Relaxed surfaces of Y4CoSc3W4O24 (P1)

Miller indices refer to the conventional cell with roughly a = 14.8 Å, b = 5.6 Å, c = 5.3 Å, alpha = 90.0°, beta = 90.0°, gamma = 90.0°. A slab's termination, or an adsorbate's site, needn't be the most stable one. Unless it was free, the lattice is the bulk crystal's, which may come from another functional.

A (010) slab (4 Co, 96 O, 12 Sc, 16 W and 16 Y atoms), relaxed in r2SCAN+rVV10 with the first 58 atoms held:
144
Lattice="10.5054 0 0 -0.1292 14.7206 0 0 0 25.7331" pbc="T T F"
O 2.128 8.669 10.554
O 7.381 8.669 10.554
O 1.88 3.357 10.74
O 7.132 3.357 10.74
O 0.742 11.095 10.918
O 5.995 11.095 10.918
W 3.497 2.409 10.98
W 8.75 2.409 10.98
Sc 4.133 12.276 11.142
Sc 9.386 12.276 11.142
Y 3.968 7.308 11.34
Y 9.221 7.308 11.34
Y 1.24 0.035 11.529
Y 6.493 0.035 11.529
Sc 0.928 4.818 11.824
Sc 6.181 4.818 11.824
W 1.622 9.752 11.859
W 6.874 9.752 11.859
O 4.278 3.742 12.001
O 9.53 3.742 12.001
O 3.146 10.816 12.162
O 8.399 10.816 12.162
O 3.078 1.282 12.303
O 8.331 1.282 12.303
O 4.748 13.607 12.4
O 10.001 13.607 12.4
O 2.483 5.998 12.518
O 7.736 5.998 12.518
O 0.12 8.779 12.485
O 5.372 8.779 12.485
O 4.957 5.931 13.218
O 10.209 5.931 13.218
O 2.58 8.685 13.216
O 7.832 8.685 13.216
O 0.502 1.33 13.326
O 5.755 1.33 13.326
O 2.143 13.426 13.33
O 7.395 13.426 13.33
O 1.93 3.866 13.608
O 7.183 3.866 13.608
O 0.753 11.026 13.708
O 6.006 11.026 13.708
W 3.466 4.911 13.854
W 8.718 4.911 13.854
Sc 4.154 9.832 13.914
Sc 9.406 9.832 13.914
Y 4.083 0.043 14.117
Y 9.336 0.043 14.117
Y 1.13 7.321 14.377
Y 6.383 7.321 14.377
Co 0.998 2.447 14.586
Co 6.25 2.447 14.586
W 1.646 12.337 14.645
W 6.899 12.337 14.645
O 4.396 3.616 14.806
O 9.649 3.616 14.806
O 3.186 11.315 14.946
O 8.439 11.315 14.946
O 5.054 5.949 7.636
O 10.308 5.949 7.635
O 2.694 4.476 7.653
O 7.948 4.477 7.652
O 2.491 8.631 7.657
O 7.744 8.631 7.657
O 2.203 13.252 7.743
O 7.455 13.253 7.743
O 0.146 1.244 7.783
O 5.398 1.244 7.783
O 0.426 11.103 8.137
O 5.679 11.103 8.137
Sc 3.895 9.661 8.358
Sc 9.147 9.661 8.358
W 3.937 5.073 8.691
W 9.19 5.073 8.691
Y 1.22 7.342 8.749
Y 6.473 7.342 8.748
Y 3.756 14.62 8.714
Y 9.009 14.62 8.714
Co 0.814 2.2 9.04
Co 6.066 2.2 9.04
W 1.512 12.207 9.008
W 6.765 12.207 9.008
O 4.532 3.449 9.403
O 9.785 3.45 9.402
O 3.007 11.166 9.376
O 8.26 11.166 9.376
O 2.498 1.347 9.581
O 7.751 1.347 9.581
O 4.788 8.463 9.558
O 10.041 8.463 9.558
O 2.881 6.171 9.698
O 8.134 6.172 9.697
O 0.078 13.338 9.672
O 5.331 13.338 9.672
O 4.939 1.254 10.421
O 10.192 1.254 10.421
O 0.131 5.9 10.382
O 5.383 5.9 10.382
O 2.583 13.423 10.383
O 7.836 13.424 10.383
O 2.972 6.03 15.141
O 8.225 6.03 15.141
O 2.584 1.361 15.221
O 7.836 1.361 15.221
O 0.163 13.39 15.231
O 5.416 13.39 15.231
O 5.1 8.841 15.362
O 10.352 8.841 15.362
O 2.371 8.508 15.92
O 7.624 8.509 15.92
O 5.075 1.392 15.953
O 10.327 1.392 15.953
O 2.606 13.39 16.064
O 7.859 13.39 16.064
O 0.338 6.242 16.167
O 5.591 6.242 16.167
O 2.094 3.528 16.307
O 7.347 3.528 16.307
O 0.647 11.226 16.301
O 5.9 11.226 16.301
W 3.616 2.485 16.64
W 8.868 2.485 16.64
W 1.387 9.671 16.915
W 6.64 9.672 16.915
Sc 4.16 12.283 16.851
Sc 9.413 12.282 16.851
Y 1.295 0.069 16.97
Y 6.548 0.069 16.97
Y 3.988 7.384 16.999
Y 9.241 7.383 16.999
Sc 1.268 5.02 17.333
Sc 6.52 5.02 17.332
O 4.692 3.609 17.526
O 9.944 3.609 17.526
O 2.772 10.442 17.728
O 8.024 10.443 17.728
O 2.946 1.42 17.893
O 8.199 1.42 17.893
O 5.039 13.508 17.93
O 10.292 13.508 17.93
O 2.654 6.121 18.023
O 7.906 6.121 18.023
O 0.365 8.824 18.071
O 5.618 8.825 18.071

A (010) slab (4 Co, 96 O, 12 Sc, 16 W and 16 Y atoms), relaxed in r2SCAN+rVV10 with the first 58 atoms held:
144
Lattice="10.5054 0 0 -0.1292 14.7206 0 0 0 25.7486" pbc="T T F"
O 2.143 13.426 10.588
O 7.395 13.426 10.588
O 1.93 3.866 10.866
O 7.183 3.866 10.866
O 0.753 11.026 10.966
O 6.006 11.026 10.966
W 3.466 4.911 11.112
W 8.718 4.911 11.112
Sc 4.154 9.832 11.172
Sc 9.406 9.832 11.172
Y 4.083 0.043 11.375
Y 9.336 0.043 11.375
Y 1.13 7.321 11.635
Y 6.383 7.321 11.635
Co 0.998 2.447 11.844
Co 6.25 2.447 11.844
W 1.646 12.337 11.903
W 6.899 12.337 11.903
O 4.396 3.616 12.064
O 9.649 3.616 12.064
O 3.186 11.315 12.204
O 8.439 11.315 12.204
O 2.984 6.015 12.423
O 8.237 6.015 12.423
O 4.775 8.538 12.44
O 10.027 8.538 12.44
O 2.589 1.358 12.475
O 7.842 1.358 12.475
O 0.167 13.366 12.533
O 5.42 13.366 12.533
O 5.078 1.433 13.216
O 10.331 1.433 13.216
O 2.638 13.459 13.235
O 7.89 13.459 13.235
O 0.406 6.168 13.369
O 5.658 6.168 13.369
O 2.194 8.707 13.377
O 7.447 8.707 13.377
O 1.945 3.396 13.563
O 7.198 3.396 13.563
O 0.808 11.134 13.741
O 6.06 11.134 13.741
W 3.563 2.448 13.803
W 8.815 2.448 13.803
Sc 4.199 12.315 13.965
Sc 9.452 12.315 13.965
Y 4.034 7.347 14.164
Y 9.287 7.347 14.164
Y 1.306 0.073 14.352
Y 6.559 0.073 14.352
Sc 0.994 4.857 14.647
Sc 6.246 4.857 14.647
W 1.687 9.79 14.682
W 6.94 9.79 14.682
O 4.343 3.781 14.825
O 9.596 3.781 14.825
O 3.212 10.855 14.986
O 8.465 10.855 14.986
O 9.997 1.719 7.506
O 2.549 2.427 7.511
O 7.829 13.363 7.647
O 5.2 1.286 7.677
O 2.348 13.619 7.724
O 7.452 3.329 7.817
O -0.03 6.144 7.813
O 5.332 6.151 7.787
O 2.276 8.746 7.789
O 7.493 8.862 7.781
O 0.488 10.915 8.179
O 5.696 11.012 8.239
Sc 9.264 12.37 8.388
Sc 3.694 12.495 8.441
W 3.918 2.142 8.558
W 8.831 2.502 8.562
Y 1.202 0.274 8.669
Y 3.927 7.382 8.746
Y 9.068 7.434 8.744
Y 6.494 14.53 8.756
Sc 6.145 4.903 8.9
Sc 0.828 5.041 9.021
W 1.57 9.773 9.045
W 6.801 9.882 9.057
O 4.376 3.759 9.257
O 3.021 10.894 9.407
O 8.302 10.946 9.428
O 9.698 3.793 9.461
O 10.031 13.746 9.512
O 8.194 1.217 9.622
O 4.751 13.61 9.583
O 3.031 1.119 9.727
O 7.751 5.945 9.679
O 2.495 5.978 9.683
O 0.109 8.718 9.732
O 5.371 8.751 9.733
O 7.852 8.684 10.44
O 0.375 1.449 10.527
O 5.609 1.464 10.506
O 4.951 5.928 10.458
O 10.193 5.997 10.489
O 2.596 8.673 10.454
O 3.18 1.294 15.106
O 8.432 1.292 15.103
O 2.479 6.085 15.318
O 7.731 6.085 15.32
O 0.185 8.792 15.281
O 5.438 8.793 15.279
O 5.112 13.371 15.393
O 10.362 13.371 15.391
O 4.978 6.048 16.048
O 10.23 6.047 16.049
O 2.427 13.626 15.983
O 7.679 13.627 15.978
O 2.615 8.799 16.135
O 7.867 8.8 16.134
O 0.567 1.24 16.17
O 5.822 1.242 16.168
O 0.687 10.97 16.343
O 5.939 10.97 16.341
O 2.022 3.85 16.431
O 7.275 3.849 16.431
W 3.52 4.998 16.779
W 8.773 4.998 16.78
Sc 4.191 9.896 16.893
Sc 9.444 9.896 16.892
Y 4.285 0.022 16.986
Y 9.54 0.014 16.989
W 1.5 12.452 16.998
W 6.747 12.457 16.993
Y 1.185 7.387 17.057
Y 6.439 7.386 17.058
Co 1.704 2.194 17.17
Co 6.961 2.192 17.168
O 4.512 3.872 17.648
O 9.765 3.871 17.649
O 2.87 11.674 17.817
O 8.119 11.681 17.812
O 2.82 1.22 18.033
O 8.075 1.216 18.032
O 2.814 6.072 18.004
O 8.067 6.071 18.005
O 5.069 8.694 17.99
O 10.32 8.695 17.991
O 0.455 13.332 18.116
O 5.705 13.338 18.113

A (110) slab (4 Co, 96 O, 12 Sc, 16 W and 16 Y atoms), relaxed in r2SCAN+rVV10 with the first 48 atoms held:
144
Lattice="10.5054 0 0 -0.0634 15.7735 0 0 0 25.7555" pbc="T T F"
O 2.638 13.696 11.045
O 7.89 13.696 11.045
O 4.957 5.68 11.119
O 10.209 5.68 11.119
Y 1.177 15.34 11.619
Y 6.429 15.34 11.619
Y 1.13 7.389 11.713
Y 6.383 7.389 11.713
O 3.078 1.006 11.903
O 8.331 1.006 11.903
O 4.775 8.812 12.037
O 10.027 8.812 12.037
W 3.466 4.95 12.074
W 8.718 4.95 12.074
Sc 4.199 12.883 12.132
Sc 9.452 12.883 12.132
O 1.93 3.885 12.213
O 7.183 3.885 12.213
O 0.808 11.7 12.339
O 6.06 11.7 12.339
O 0.502 1.413 12.844
O 5.755 1.413 12.844
O 4.814 14.573 12.84
O 10.066 14.573 12.84
O 2.984 6.445 12.911
O 8.237 6.445 12.911
O 2.194 9.301 12.854
O 7.447 9.301 12.854
O 4.396 4.073 13.422
O 9.649 4.073 13.422
Co 0.998 2.902 13.629
Co 6.25 2.902 13.629
O 3.212 11.878 13.602
O 8.465 11.878 13.602
O 0.406 6.922 13.743
O 5.658 6.922 13.743
W 1.687 10.775 13.693
W 6.94 10.775 13.693
O 2.208 14.732 13.773
O 7.461 14.732 13.773
Y 4.083 0.487 14.038
Y 9.336 0.487 14.038
Y 4.034 8.305 14.07
Y 9.287 8.305 14.07
O 2.589 2.106 14.603
O 7.842 2.106 14.603
O 0.185 10.085 14.623
O 5.438 10.085 14.623
O 2.367 7.51 7.706
O 7.62 7.51 7.706
O 0.102 15.274 7.659
O 5.354 15.274 7.659
O 3.126 10.037 8.364
O 8.379 10.037 8.364
O 0.149 4.96 8.537
O 5.402 4.96 8.537
Co 0.73 0.814 8.645
Co 5.982 0.814 8.645
O 2.318 12.735 8.595
O 7.57 12.735 8.595
O 4.5 2.044 8.709
O 9.753 2.044 8.709
W 1.901 8.83 8.772
W 7.153 8.83 8.773
Y 3.989 6.303 9.004
Y 9.241 6.303 9.004
Y 3.876 14.423 8.961
Y 9.129 14.423 8.961
O 0.152 8.142 9.321
O 5.404 8.142 9.321
O 2.418 0.102 9.42
O 7.671 0.102 9.42
O 1.867 2.438 9.612
O 7.12 2.438 9.612
O 0.889 10.557 9.649
O 6.142 10.557 9.649
Sc 0.816 4.117 10.105
Sc 6.069 4.117 10.105
O 4.892 0.226 10.227
O 10.145 0.226 10.227
W 3.476 1.716 10.211
W 8.729 1.716 10.211
W 1.732 12.227 10.16
W 6.985 12.227 10.16
O 2.75 8.266 10.258
O 8.002 8.266 10.258
O 0.125 13.204 10.288
O 5.378 13.204 10.288
O 2.446 5.522 10.403
O 7.699 5.522 10.403
Sc 4.365 9.712 10.387
Sc 9.617 9.712 10.387
O 4.203 3.308 10.908
O 9.456 3.308 10.908
O 3.204 11.286 10.869
O 8.457 11.286 10.869
O 1.95 4.45 14.843
O 7.203 4.45 14.843
O 0.923 12.498 14.826
O 6.176 12.498 14.826
O 5.108 2.576 15.369
O 10.36 2.576 15.369
Sc 0.806 5.997 15.387
Sc 6.058 5.997 15.387
O 2.681 10.222 15.365
O 7.934 10.222 15.365
W 3.483 3.525 15.494
W 8.736 3.525 15.494
O 2.392 7.493 15.509
O 7.644 7.493 15.509
W 1.733 14.081 15.483
W 6.986 14.081 15.483
O 0.3 15.519 15.493
O 5.553 15.519 15.493
Sc 4.335 11.615 15.643
Sc 9.587 11.615 15.643
O 4.25 5.238 16.077
O 9.502 5.238 16.077
O 3.325 13.295 16.08
O 8.578 13.294 16.08
O 2.809 15.695 16.237
O 8.061 15.695 16.237
O 4.986 7.632 16.413
O 10.239 7.632 16.413
Y 1.337 1.412 16.728
Y 6.59 1.412 16.728
Y 1.161 9.425 16.78
Y 6.414 9.425 16.78
W 3.25 6.9 16.977
W 8.502 6.9 16.977
O 2.956 3.022 17.083
O 8.209 3.022 17.083
O 0.86 13.734 17.086
O 6.113 13.735 17.086
O 5.019 10.801 17.226
O 10.271 10.801 17.226
Sc 4.471 14.901 17.193
Sc 9.723 14.901 17.193
O 2 5.704 17.361
O 7.253 5.704 17.361
O 0.005 0.628 18.078
O 5.258 0.628 18.078
O 2.791 8.213 18.065
O 8.044 8.213 18.065
